Relaxed structures from a DFT study of interstitial F at the C core of the basal 90° Shockley partial in SiC (P63mc)

They can include metastable forms and reference structures, such as a clean host or a free molecule. Learned potentials proposed many of the starting structures, and made any amorphous part.

The defect in the dipole's cell (C448FSi448, charge +1), relaxed in r2SCAN:
897
Lattice="19.5304 -20.1947 -1.4829 17.7455 20.1947 1.5496 0 0 12.3107" pbc="T T T"
C 19.092 -17.97 -0.012
Si 20.883 -17.34 -0.002
C 15.686 -15.426 -0.007
C 20.976 -15.448 0.01
Si 17.458 -14.802 0.002
Si 22.764 -14.816 0.021
C 17.498 -12.909 0.019
C 22.811 -12.915 0.034
Si 15.735 -12.278 0.016
Si 21.037 -12.282 0.03
C 10.428 -10.414 0.02
C 15.737 -10.399 0.029
C 21.052 -10.389 0.041
Si 13.966 -9.783 0.028
Si 19.273 -9.759 0.039
C 8.649 -7.942 0.009
C 13.946 -7.905 0.04
Si 10.426 -7.358 0.029
Si 15.703 -7.262 0.047
C 10.417 -5.498 0.046
C 31.812 -5.318 0.031
Si 6.904 -4.905 0.028
Si 28.18 -4.574 0.036
C 6.968 -3.016 -0.011
C 33.734 -2.812 0.004
C 28.171 -2.601 0.001
Si 5.286 -2.264 -0.046
Si 31.964 -2.15 -0.016
Si 26.386 -12.303 0.052
C 26.399 -10.391 0.054
Si 24.618 -9.742 0.051
C 19.254 -7.864 0.052
C 24.617 -7.828 0.062
C 29.972 -7.825 0.051
Si 21.026 -7.229 0.06
Si 26.4 -7.175 0.065
C 15.652 -5.378 0.063
C 20.974 -5.339 0.076
C 26.386 -5.255 0.078
Si 12.151 -4.816 0.06
Si 17.4 -4.729 0.071
Si 22.743 -4.691 0.087
C 12.073 -2.928 0.084
C 17.283 -2.836 0.089
C 22.627 -2.798 0.115
Si 10.311 -2.383 0.119
Si 15.486 -2.221 0.087
Si 20.802 -2.186 0.103
Si 26.228 -2.074 0.128
C 15.233 -0.337 0.097
C 20.584 -0.303 0.121
Si 13.384 0.266 0.114
Si 18.779 0.323 0.101
Si 24.05 0.371 0.186
C 9.827 -0.554 0.325
C 25.843 -0.219 0.295
C 8.259 -0.569 1.104
C 29.619 -0.195 1.305
Si 31.407 0.385 1.431
Si 18.235 -17.331 1.526
C 18.323 -15.441 1.541
Si 14.83 -14.778 1.534
C 7.784 -5.5 1.547
C 4.421 -2.878 1.497
C 30.998 -2.759 1.535
Si 7.887 -2.395 1.486
Si 2.69 -2.216 1.493
Si 34.663 -2.187 1.54
Si 29.208 -2.051 1.502
C 2.875 -0.317 1.472
C 34.871 -0.293 1.505
Si 4.659 0.309 1.475
Si 36.668 0.333 1.529
C 4.902 2.197 1.483
C 31.583 2.274 1.503
Si 6.735 2.818 1.505
Si 33.355 2.881 1.522
Si 28.164 3.021 1.525
C 6.803 4.703 1.516
C 28.177 4.869 1.541
Si 29.946 5.45 1.541
C 8.633 7.222 1.549
C 12.205 9.776 1.546
Si 10.429 10.439 1.541
Si 15.774 10.405 1.549
C 15.797 12.308 1.533
C 21.094 12.279 1.543
Si 17.58 12.929 1.535
Si 22.862 12.872 1.549
Si 12.241 12.974 1.529
C 17.64 14.823 1.519
C 22.889 14.751 1.535
Si 19.426 15.449 1.521
Si 14.096 15.484 1.511
C 19.545 17.348 1.501
Si 17.797 17.994 1.493
C 23.647 -15.461 1.558
Si 20.103 -14.808 1.55
C 14.856 -12.896 1.551
C 20.149 -12.911 1.565
C 25.483 -12.932 1.585
Si 13.091 -12.274 1.55
Si 18.381 -12.282 1.561
Si 23.707 -12.285 1.577
C 13.088 -10.408 1.562
C 18.39 -10.395 1.574
C 23.724 -10.384 1.587
Si 11.315 -9.808 1.561
Si 16.616 -9.767 1.571
Si 21.941 -9.751 1.584
Si 27.292 -9.742 1.595
C 11.304 -7.943 1.567
C 16.594 -7.878 1.583
C 21.93 -7.849 1.597
C 27.297 -7.816 1.601
Si 7.769 -7.36 1.553
Si 13.061 -7.302 1.578
Si 18.357 -7.244 1.591
Si 23.709 -7.207 1.604
Si 29.08 -7.169 1.589
C 13.026 -5.427 1.594
C 18.303 -5.357 1.606
C 23.669 -5.309 1.621
C 29.093 -5.235 1.577
Si 9.549 -4.915 1.592
Si 14.762 -4.756 1.604
Si 20.061 -4.714 1.617
Si 30.923 -4.66 1.567
Si 25.448 -4.644 1.627
C 9.559 -3.079 1.63
C 14.656 -2.862 1.622
C 19.943 -2.821 1.636
Si 12.872 -2.265 1.633
Si 18.136 -2.202 1.626
C 17.924 -0.317 1.632
Si 16.108 0.306 1.627
C 10.493 2.085 1.607
C 15.937 2.199 1.611
C 21.251 2.23 1.631
C 26.429 2.391 1.635
Si 12.3 2.765 1.606
Si 17.702 2.836 1.614
Si 22.988 2.878 1.636
C 12.232 4.667 1.581
C 17.614 4.725 1.595
C 22.921 4.763 1.605
Si 8.621 5.294 1.556
Si 14.019 5.329 1.584
Si 19.379 5.364 1.597
Si 24.663 5.432 1.593
C 13.989 7.236 1.569
C 19.338 7.257 1.579
C 24.643 7.304 1.576
C 29.953 7.32 1.559
Si 12.203 7.863 1.56
Si 17.557 7.877 1.572
Si 22.868 7.894 1.578
Si 28.179 7.921 1.561
C 17.549 9.769 1.556
C 22.856 9.77 1.565
Si 21.085 10.392 1.559
Si 26.398 10.381 1.566
C 25.355 -2.745 1.663
Si 23.492 -2.155 1.659
C 12.556 -0.384 1.687
C 23.224 -0.278 1.709
Si 21.425 0.339 1.664
Si 10.679 0.185 1.785
Si 26.623 0.546 1.877
Si 7.467 0.229 2.798
Si 28.83 0.548 2.807
C 5.601 -0.352 2.936
C 7.017 -2.969 3.034
Si 5.332 -2.254 3.023
C 32.233 -0.264 2.985
Si 2.045 0.326 3.017
Si 34.027 0.349 3.037
C 7.67 2.123 2.995
C 2.224 2.217 3.019
C 29.006 2.395 3.043
Si 4.032 2.841 3.027
Si 30.764 2.943 3.049
C 16.891 17.362 3.037
C 19.093 -17.969 3.065
Si 20.886 -17.339 3.074
C 15.686 -15.425 3.07
C 20.977 -15.447 3.088
Si 17.458 -14.801 3.08
Si 22.767 -14.817 3.097
C 17.498 -12.909 3.096
C 22.812 -12.916 3.112
Si 15.735 -12.278 3.093
Si 21.038 -12.282 3.107
Si 26.388 -12.306 3.128
C 10.429 -10.416 3.097
C 15.738 -10.4 3.106
C 21.052 -10.389 3.119
C 26.399 -10.392 3.132
Si 13.966 -9.784 3.103
Si 19.273 -9.76 3.116
Si 24.619 -9.743 3.129
C 8.651 -7.951 3.091
C 13.948 -7.907 3.112
C 19.254 -7.864 3.129
C 24.617 -7.828 3.14
C 29.973 -7.824 3.129
Si 10.426 -7.36 3.108
Si 15.704 -7.264 3.122
Si 21.026 -7.23 3.137
Si 26.4 -7.175 3.143
C 10.419 -5.509 3.122
C 15.656 -5.381 3.136
C 31.812 -5.317 3.109
Si 6.936 -4.847 3.075
Si 12.152 -4.826 3.138
Si 17.403 -4.73 3.146
Si 28.18 -4.574 3.114
C 33.733 -2.812 3.083
C 28.17 -2.601 3.079
Si 31.964 -2.15 3.062
C 13.249 2.166 3.148
C 34.199 2.238 3.061
Si 9.549 2.698 3.119
Si 15.024 2.817 3.147
C 9.524 4.629 3.104
C 14.936 4.709 3.127
C 20.276 4.738 3.141
C 25.545 4.833 3.133
C 30.81 4.816 3.075
Si 11.321 5.298 3.115
Si 5.918 5.355 3.057
Si 16.711 5.352 3.13
Si 22.031 5.382 3.139
Si 27.299 5.466 3.09
C 11.309 7.22 3.1
C 16.671 7.251 3.113
C 21.996 7.269 3.12
C 27.294 7.327 3.098
Si 9.53 7.869 3.089
Si 14.884 7.872 3.105
Si 20.219 7.882 3.116
Si 25.52 7.913 3.112
C 9.536 9.79 3.081
C 14.881 9.771 3.09
C 20.206 9.767 3.101
C 25.512 9.777 3.106
Si 13.104 10.416 3.083
Si 18.436 10.401 3.093
Si 23.737 10.384 3.104
C 13.125 12.328 3.07
C 18.454 12.298 3.077
C 23.739 12.26 3.09
Si 14.917 12.943 3.069
Si 20.229 12.914 3.08
C 14.973 14.84 3.054
C 20.281 14.806 3.065
Si 22.056 15.416 3.074
Si 16.773 15.464 3.055
C 20.974 -5.339 3.153
C 26.385 -5.255 3.155
Si 22.742 -4.692 3.164
C 12.098 -2.942 3.165
C 17.293 -2.838 3.161
C 22.627 -2.798 3.192
Si 10.338 -2.405 3.198
Si 15.502 -2.223 3.158
Si 20.802 -2.187 3.178
Si 26.227 -2.074 3.206
C 15.276 -0.337 3.169
C 20.583 -0.304 3.194
Si 13.455 0.272 3.19
Si 18.78 0.322 3.172
C 18.608 2.215 3.157
C 23.867 2.261 3.182
Si 20.359 2.851 3.163
Si 25.569 2.971 3.171
Si 24.049 0.37 3.264
C 9.923 -0.567 3.435
C 25.843 -0.219 3.373
C 8.352 -0.547 4.151
C 29.618 -0.195 4.383
C 2.94 -0.315 4.538
Si 4.774 0.3 4.519
Si 31.406 0.386 4.509
Si 18.234 -17.331 4.602
C 23.653 -15.466 4.632
C 18.323 -15.44 4.618
Si 14.83 -14.778 4.612
Si 20.103 -14.808 4.627
C 14.857 -12.896 4.629
C 20.149 -12.911 4.642
Si 13.092 -12.275 4.628
Si 18.381 -12.282 4.639
C 13.09 -10.41 4.639
Si 11.317 -9.812 4.637
Si 16.615 -9.768 4.648
C 11.309 -7.952 4.642
Si 7.769 -7.346 4.625
C 7.785 -5.486 4.617
Si 30.923 -4.66 4.644
C 4.446 -2.868 4.572
C 30.997 -2.759 4.613
Si 7.917 -2.372 4.57
Si 2.716 -2.212 4.566
Si 34.663 -2.186 4.618
Si 29.207 -2.051 4.58
C 34.872 -0.292 4.583
Si 36.67 0.335 4.606
C 4.933 2.191 4.55
C 31.582 2.274 4.581
Si 6.768 2.789 4.552
Si 33.354 2.882 4.599
Si 28.164 3.02 4.603
C 6.815 4.691 4.584
C 28.177 4.869 4.618
Si 8.628 5.295 4.631
Si 29.946 5.449 4.618
C 8.635 7.224 4.627
C 13.993 7.24 4.646
C 29.953 7.319 4.636
Si 12.205 7.866 4.637
Si 28.18 7.919 4.638
C 12.206 9.778 4.624
C 17.549 9.771 4.634
C 22.856 9.768 4.644
Si 10.43 10.44 4.619
Si 15.775 10.406 4.627
Si 21.088 10.396 4.637
Si 26.399 10.378 4.647
C 15.798 12.309 4.611
C 21.1 12.285 4.621
Si 17.581 12.93 4.613
Si 22.871 12.886 4.627
Si 12.241 12.974 4.607
C 17.641 14.824 4.598
C 22.91 14.767 4.611
Si 19.428 15.45 4.602
Si 14.096 15.484 4.589
C 19.548 17.349 4.585
Si 17.801 17.995 4.576
C 17.991 19.891 4.556
C 25.486 -12.94 4.661
Si 23.71 -12.288 4.654
C 18.39 -10.395 4.651
C 23.725 -10.386 4.664
Si 21.942 -9.752 4.662
Si 27.292 -9.743 4.673
C 16.593 -7.879 4.66
C 21.93 -7.849 4.674
C 27.297 -7.816 4.678
Si 13.065 -7.31 4.652
Si 18.357 -7.245 4.669
Si 23.709 -7.207 4.681
Si 29.08 -7.169 4.667
C 13.037 -5.441 4.664
C 18.304 -5.358 4.683
C 23.669 -5.309 4.698
C 29.093 -5.235 4.655
Si 9.554 -4.918 4.665
Si 14.771 -4.762 4.678
Si 20.062 -4.714 4.694
Si 25.448 -4.644 4.705
C 9.582 -3.089 4.709
C 14.687 -2.87 4.694
C 19.946 -2.822 4.713
C 25.354 -2.745 4.741
Si 12.912 -2.276 4.704
Si 18.142 -2.204 4.703
Si 23.491 -2.156 4.737
C 12.657 -0.388 4.745
C 17.941 -0.319 4.71
Si 16.137 0.306 4.702
Si 21.422 0.338 4.741
C 10.525 2.083 4.678
C 15.945 2.2 4.689
C 21.249 2.23 4.708
C 26.429 2.391 4.712
Si 12.317 2.773 4.681
Si 17.706 2.837 4.692
Si 22.987 2.877 4.714
C 12.242 4.674 4.658
C 17.616 4.726 4.673
C 22.921 4.762 4.682
Si 14.025 5.333 4.662
Si 19.381 5.365 4.675
Si 24.663 5.431 4.671
C 19.339 7.258 4.657
C 24.643 7.303 4.654
Si 17.559 7.879 4.65
Si 22.868 7.894 4.656
C 23.221 -0.278 4.787
Si 10.821 0.174 4.837
Si 26.623 0.545 4.956
Si 7.595 0.247 5.819
Si 28.829 0.548 5.886
C 5.684 -0.35 6.032
C 19.095 -17.969 6.139
Si 20.889 -17.341 6.144
C 15.686 -15.426 6.148
Si 6.943 -4.827 6.145
C 7.039 -2.955 6.138
Si 5.366 -2.25 6.101
Si 31.963 -2.15 6.14
C 32.232 -0.263 6.062
Si 2.07 0.324 6.075
Si 34.027 0.349 6.113
C 7.69 2.136 6.078
C 2.233 2.216 6.09
C 34.199 2.239 6.138
C 29.005 2.395 6.121
Si 4.044 2.834 6.089
Si 30.763 2.943 6.127
Si 5.926 5.342 6.126
C 13.125 12.328 6.148
Si 14.918 12.943 6.147
C 14.973 14.84 6.131
C 20.291 14.81 6.142
Si 22.072 15.426 6.146
Si 16.773 15.464 6.133
C 16.891 17.362 6.115
C 20.978 -15.449 6.163
Si 17.458 -14.801 6.158
Si 22.768 -14.82 6.17
C 17.499 -12.909 6.174
C 22.812 -12.918 6.188
Si 15.736 -12.279 6.171
Si 21.038 -12.283 6.184
Si 26.388 -12.308 6.204
C 10.431 -10.417 6.175
C 15.739 -10.4 6.184
C 21.052 -10.389 6.197
C 26.399 -10.393 6.208
Si 13.967 -9.786 6.182
Si 19.273 -9.76 6.194
Si 24.619 -9.743 6.206
C 8.653 -7.954 6.163
C 13.949 -7.909 6.192
C 19.254 -7.864 6.207
C 24.617 -7.829 6.218
C 29.973 -7.825 6.207
Si 10.43 -7.367 6.181
Si 15.704 -7.266 6.201
Si 21.025 -7.23 6.215
Si 26.4 -7.175 6.22
C 10.431 -5.523 6.193
C 15.659 -5.384 6.216
C 20.973 -5.339 6.232
C 26.385 -5.255 6.233
C 31.811 -5.318 6.186
Si 12.172 -4.845 6.209
Si 17.406 -4.732 6.225
Si 22.742 -4.692 6.242
Si 28.18 -4.574 6.191
C 12.157 -2.98 6.231
C 17.302 -2.841 6.241
C 33.732 -2.813 6.16
C 28.17 -2.601 6.157
Si 10.411 -2.438 6.243
Si 15.515 -2.227 6.237
C 15.313 -0.34 6.245
C 13.261 2.168 6.227
C 18.607 2.214 6.237
Si 9.569 2.697 6.185
Si 15.032 2.82 6.225
Si 20.358 2.851 6.242
Si 25.568 2.971 6.249
C 9.533 4.631 6.178
C 14.94 4.711 6.206
C 20.276 4.738 6.219
C 25.544 4.833 6.211
C 30.81 4.816 6.153
Si 11.325 5.302 6.189
Si 16.713 5.354 6.208
Si 22.031 5.381 6.217
Si 27.299 5.466 6.168
C 11.311 7.223 6.177
C 16.672 7.252 6.191
C 21.995 7.268 6.198
C 27.294 7.327 6.176
Si 9.531 7.87 6.166
Si 14.886 7.873 6.183
Si 20.219 7.883 6.194
Si 25.52 7.911 6.189
C 9.537 9.79 6.159
C 14.882 9.772 6.168
C 20.207 9.768 6.178
C 25.511 9.773 6.184
Si 13.104 10.416 6.162
Si 18.437 10.403 6.171
Si 23.738 10.386 6.18
C 18.457 12.3 6.154
C 23.742 12.262 6.167
Si 20.233 12.918 6.157
C 22.626 -2.799 6.27
Si 20.801 -2.188 6.258
Si 26.226 -2.074 6.283
C 20.582 -0.304 6.276
Si 13.514 0.274 6.255
Si 18.779 0.321 6.256
Si 24.048 0.37 6.341
C 23.866 2.261 6.26
C 10.164 -0.609 6.389
C 25.841 -0.219 6.45
C 8.715 -0.618 6.923
C 29.618 -0.195 7.46
C 4.441 -2.866 7.643
Si 2.712 -2.213 7.636
C 2.939 -0.316 7.607
Si 4.765 0.301 7.572
Si 31.406 0.385 7.586
C 4.929 2.188 7.626
Si 6.76 2.781 7.619
Si 17.807 17.995 7.648
C 18.005 19.892 7.625
Si 18.236 -17.332 7.678
C 23.65 -15.465 7.708
C 18.324 -15.441 7.695
Si 14.83 -14.778 7.689
Si 20.104 -14.809 7.703
C 14.857 -12.896 7.707
C 20.15 -12.912 7.719
C 25.485 -12.938 7.737
Si 13.092 -12.275 7.706
Si 18.381 -12.283 7.716
Si 23.708 -12.288 7.73
C 13.09 -10.409 7.718
C 18.39 -10.395 7.729
C 23.725 -10.386 7.742
Si 11.316 -9.812 7.716
Si 16.615 -9.768 7.727
Si 21.942 -9.751 7.739
Si 27.291 -9.743 7.75
C 11.308 -7.95 7.724
C 16.593 -7.879 7.74
Si 7.771 -7.358 7.693
Si 13.066 -7.312 7.734
Si 18.357 -7.245 7.748
Si 29.08 -7.169 7.744
C 7.791 -5.502 7.681
C 13.041 -5.445 7.75
C 29.093 -5.236 7.732
Si 9.562 -4.929 7.725
Si 30.923 -4.66 7.722
C 30.997 -2.759 7.691
Si 8.021 -2.284 7.657
Si 34.664 -2.186 7.693
Si 29.207 -2.051 7.657
C 34.874 -0.292 7.656
Si 36.673 0.334 7.675
C 10.531 2.082 7.748
C 31.582 2.274 7.659
Si 33.354 2.882 7.677
Si 28.164 3.021 7.681
C 6.817 4.681 7.666
C 12.243 4.678 7.735
C 28.177 4.869 7.696
Si 8.628 5.292 7.703
Si 14.026 5.334 7.74
Si 24.663 5.431 7.749
Si 29.947 5.449 7.696
C 8.634 7.221 7.703
C 13.993 7.24 7.724
C 19.339 7.257 7.735
C 24.643 7.303 7.732
C 29.954 7.319 7.714
Si 12.205 7.865 7.715
Si 17.558 7.879 7.729
Si 22.869 7.894 7.734
Si 28.18 7.919 7.716
C 12.206 9.777 7.703
C 17.55 9.771 7.712
C 22.856 9.767 7.72
Si 10.429 10.44 7.697
Si 15.775 10.406 7.705
Si 21.088 10.396 7.714
Si 26.4 10.377 7.721
C 15.799 12.309 7.689
C 21.101 12.285 7.699
Si 17.582 12.93 7.689
Si 22.873 12.89 7.701
Si 12.241 12.974 7.685
C 17.643 14.824 7.674
C 22.915 14.77 7.688
Si 14.096 15.484 7.666
Si 19.431 15.452 7.674
C 19.555 17.351 7.655
C 21.93 -7.849 7.752
C 27.297 -7.817 7.756
Si 23.708 -7.207 7.759
C 18.303 -5.358 7.764
C 23.668 -5.309 7.776
Si 14.775 -4.764 7.758
Si 20.061 -4.714 7.774
Si 25.448 -4.644 7.782
C 9.628 -3.12 7.756
C 14.695 -2.874 7.778
C 19.945 -2.822 7.795
C 25.354 -2.745 7.819
Si 12.925 -2.284 7.773
Si 18.14 -2.205 7.787
Si 23.491 -2.156 7.815
C 12.73 -0.39 7.804
C 17.934 -0.319 7.799
Si 10.946 0.193 7.821
Si 16.127 0.304 7.797
Si 21.422 0.338 7.821
C 15.941 2.198 7.773
C 21.249 2.23 7.787
C 26.428 2.391 7.79
Si 12.321 2.781 7.756
Si 17.705 2.836 7.773
Si 22.987 2.877 7.792
C 17.615 4.725 7.752
C 22.921 4.762 7.761
Si 19.38 5.364 7.753
C 23.221 -0.278 7.866
Si 26.623 0.545 8.033
C 8.628 -0.614 8.483
Si 28.83 0.548 8.963
C 32.234 -0.264 9.139
Si 2.053 0.325 9.143
C 19.094 -17.97 9.217
Si 20.886 -17.341 9.224
C 15.686 -15.426 9.226
C 20.978 -15.449 9.24
Si 17.459 -14.802 9.235
Si 22.766 -14.818 9.249
Si 15.736 -12.279 9.249
C 8.65 -7.944 9.244
Si 6.906 -4.894 9.177
C 6.992 -3.017 9.156
C 33.733 -2.812 9.236
C 28.17 -2.601 9.235
Si 5.328 -2.266 9.177
Si 31.964 -2.15 9.217
C 10.016 -0.584 9.235
C 5.572 -0.347 9.151
Si 7.312 0.341 9.169
Si 34.029 0.349 9.189
C 2.228 2.215 9.165
C 7.631 2.157 9.217
C 34.2 2.238 9.214
C 29.006 2.395 9.199
Si 4.033 2.838 9.164
Si 30.764 2.943 9.205
C 30.81 4.816 9.231
Si 5.921 5.348 9.202
Si 27.3 5.466 9.246
Si 9.53 7.867 9.243
C 9.536 9.789 9.236
C 14.881 9.771 9.246
Si 13.104 10.415 9.24
Si 18.436 10.402 9.248
C 13.125 12.327 9.226
C 18.456 12.299 9.232
C 23.741 12.259 9.243
Si 14.918 12.943 9.224
Si 20.231 12.916 9.232
C 14.974 14.84 9.208
C 20.286 14.809 9.217
Si 22.064 15.423 9.212
Si 16.774 15.464 9.208
C 16.892 17.362 9.188
C 17.499 -12.909 9.252
C 22.812 -12.916 9.266
Si 21.038 -12.283 9.262
Si 26.386 -12.307 9.282
C 10.429 -10.414 9.254
C 15.738 -10.4 9.263
C 21.052 -10.389 9.274
C 26.399 -10.393 9.286
Si 13.966 -9.785 9.261
Si 19.273 -9.76 9.272
Si 24.619 -9.743 9.284
C 13.948 -7.907 9.275
C 19.254 -7.864 9.285
C 24.617 -7.828 9.295
C 29.972 -7.825 9.284
Si 10.43 -7.365 9.262
Si 15.704 -7.264 9.282
Si 21.025 -7.229 9.293
Si 26.4 -7.175 9.298
C 10.429 -5.513 9.273
C 15.656 -5.381 9.299
C 20.973 -5.339 9.31
C 26.385 -5.255 9.311
C 31.812 -5.318 9.264
Si 12.169 -4.834 9.284
Si 17.403 -4.731 9.306
Si 22.742 -4.692 9.32
Si 28.18 -4.574 9.269
C 12.126 -2.96 9.309
C 17.293 -2.839 9.325
C 22.626 -2.798 9.349
Si 10.378 -2.415 9.269
Si 15.502 -2.225 9.326
Si 20.801 -2.187 9.338
C 15.278 -0.339 9.349
Si 18.778 0.322 9.339
C 13.244 2.163 9.312
C 18.607 2.214 9.317
C 23.867 2.261 9.337
Si 9.549 2.689 9.258
Si 15.022 2.815 9.308
Si 20.359 2.851 9.32
Si 25.569 2.971 9.326
C 9.521 4.621 9.253
C 14.934 4.707 9.285
C 20.276 4.738 9.297
C 25.545 4.833 9.289
Si 11.319 5.295 9.267
Si 16.71 5.351 9.287
Si 22.031 5.382 9.295
C 11.308 7.217 9.255
C 16.67 7.25 9.269
C 21.996 7.269 9.276
C 27.295 7.327 9.254
Si 14.884 7.871 9.262
Si 20.219 7.882 9.271
Si 25.52 7.912 9.267
C 20.206 9.767 9.255
C 25.512 9.776 9.263
Si 23.738 10.384 9.256
Si 26.227 -2.074 9.361
C 20.582 -0.304 9.356
Si 13.457 0.269 9.361
Si 24.049 0.37 9.419
C 25.842 -0.219 9.528
C 29.62 -0.195 10.538
C 4.426 -2.874 10.721
Si 7.821 -2.894 10.729
Si 2.691 -2.217 10.716
Si 29.208 -2.051 10.735
C 2.883 -0.318 10.692
C 34.873 -0.293 10.734
Si 4.664 0.314 10.683
Si 31.408 0.385 10.664
C 4.899 2.196 10.714
C 31.583 2.274 10.737
Si 6.716 2.831 10.733
Si 14.096 15.484 10.743
C 19.55 17.35 10.728
Si 17.802 17.994 10.722
C 17.997 19.891 10.696
Si 18.236 -17.333 10.757
C 23.645 -15.46 10.79
C 18.324 -15.442 10.773
Si 14.83 -14.778 10.767
Si 20.104 -14.809 10.782
C 14.856 -12.896 10.785
C 20.15 -12.912 10.797
C 25.482 -12.929 10.819
Si 13.091 -12.275 10.784
Si 18.381 -12.283 10.794
Si 23.706 -12.284 10.81
C 13.089 -10.408 10.797
C 18.39 -10.395 10.807
C 23.724 -10.383 10.82
Si 11.316 -9.81 10.795
Si 16.615 -9.767 10.805
Si 21.941 -9.75 10.817
Si 27.291 -9.743 10.828
C 11.306 -7.946 10.804
C 16.593 -7.879 10.819
C 21.93 -7.849 10.83
C 27.297 -7.817 10.833
Si 7.771 -7.347 10.776
Si 13.062 -7.304 10.814
Si 18.357 -7.244 10.826
Si 23.709 -7.207 10.837
Si 29.08 -7.169 10.822
C 7.784 -5.45 10.769
C 13.028 -5.43 10.832
C 18.302 -5.357 10.843
C 29.093 -5.236 10.81
Si 9.589 -4.927 10.807
Si 14.763 -4.756 10.838
Si 30.923 -4.66 10.8
C 9.579 -3.036 10.831
C 30.998 -2.759 10.768
Si 34.663 -2.186 10.771
F 7.768 -0.262 10.792
Si 36.67 0.333 10.753
C 10.466 2.074 10.829
Si 12.291 2.756 10.836
Si 33.355 2.881 10.754
Si 28.164 3.021 10.758
C 6.801 4.708 10.754
C 12.226 4.661 10.813
C 17.614 4.725 10.83
C 22.921 4.762 10.838
C 28.177 4.869 10.774
Si 8.622 5.29 10.784
Si 14.016 5.325 10.818
Si 19.379 5.364 10.831
Si 24.663 5.432 10.826
Si 29.946 5.45 10.774
C 8.633 7.219 10.781
C 13.988 7.234 10.802
C 19.338 7.257 10.812
C 24.643 7.304 10.81
C 29.953 7.32 10.792
Si 12.202 7.862 10.793
Si 17.557 7.877 10.806
Si 22.869 7.894 10.812
Si 28.179 7.92 10.794
C 12.205 9.775 10.78
C 17.549 9.769 10.789
C 22.856 9.77 10.799
Si 10.429 10.439 10.774
Si 15.774 10.405 10.783
Si 21.085 10.392 10.792
Si 26.398 10.38 10.801
C 15.798 12.308 10.766
C 21.094 12.279 10.776
Si 17.581 12.929 10.767
Si 22.862 12.873 10.775
Si 12.241 12.974 10.762
C 22.891 14.749 10.761
C 17.641 14.824 10.751
Si 19.428 15.45 10.75
C 23.669 -5.309 10.854
Si 20.061 -4.714 10.852
Si 25.448 -4.644 10.86
C 14.658 -2.862 10.859
C 19.942 -2.821 10.873
C 25.355 -2.745 10.896
Si 12.871 -2.271 10.857
Si 18.136 -2.202 10.866
Si 23.492 -2.155 10.892
C 12.512 -0.394 10.889
C 17.928 -0.317 10.878
C 23.223 -0.278 10.943
Si 10.597 0.167 10.891
Si 16.115 0.306 10.878
Si 21.424 0.339 10.899
C 15.939 2.199 10.851
C 21.251 2.23 10.864
C 26.429 2.391 10.868
Si 17.703 2.836 10.851
Si 22.988 2.877 10.869
Si 26.624 0.546 11.11
Si 28.83 0.548 12.04
C 5.477 -0.35 12.231
C 32.234 -0.264 12.217
Si 2.032 0.325 12.239
C 2.219 2.215 12.249
Si 7.192 0.323 12.316
Si 34.029 0.348 12.268
C 7.61 2.134 12.261
C 34.2 2.238 12.293
C 29.006 2.395 12.276
Si 4.021 2.844 12.259
Si 30.764 2.943 12.282
C 9.512 4.616 12.337
C 30.81 4.816 12.308
Si 11.314 5.29 12.347
Si 5.913 5.361 12.291
Si 27.3 5.467 12.323
C 11.306 7.214 12.333
C 16.669 7.249 12.346
C 27.294 7.328 12.332
Si 9.529 7.867 12.321
Si 14.882 7.869 12.339
Si 20.218 7.881 12.349
Si 25.52 7.913 12.345
C 9.536 9.788 12.314
C 14.88 9.77 12.323
C 20.205 9.765 12.333
C 25.512 9.777 12.34
Si 13.103 10.415 12.317
Si 18.435 10.401 12.326
Si 23.739 10.386 12.335
C 13.125 12.327 12.303
C 18.454 12.298 12.31
C 23.742 12.268 12.322
Si 14.917 12.943 12.302
Si 20.228 12.913 12.311
C 14.973 14.84 12.286
C 20.283 14.806 12.296
Si 22.058 15.413 12.295
Si 16.773 15.463 12.286
C 16.891 17.362 12.266
C 13.229 2.161 12.382
C 18.608 2.215 12.392
C 23.867 2.261 12.415
Si 9.529 2.683 12.355
Si 15.014 2.811 12.381
Si 20.359 2.852 12.397
Si 25.569 2.971 12.404
C 14.93 4.704 12.361
C 20.276 4.738 12.374
C 25.545 4.834 12.366
Si 16.707 5.349 12.363
Si 22.031 5.382 12.373
C 21.995 7.269 12.353
C 17.984 19.89 13.781
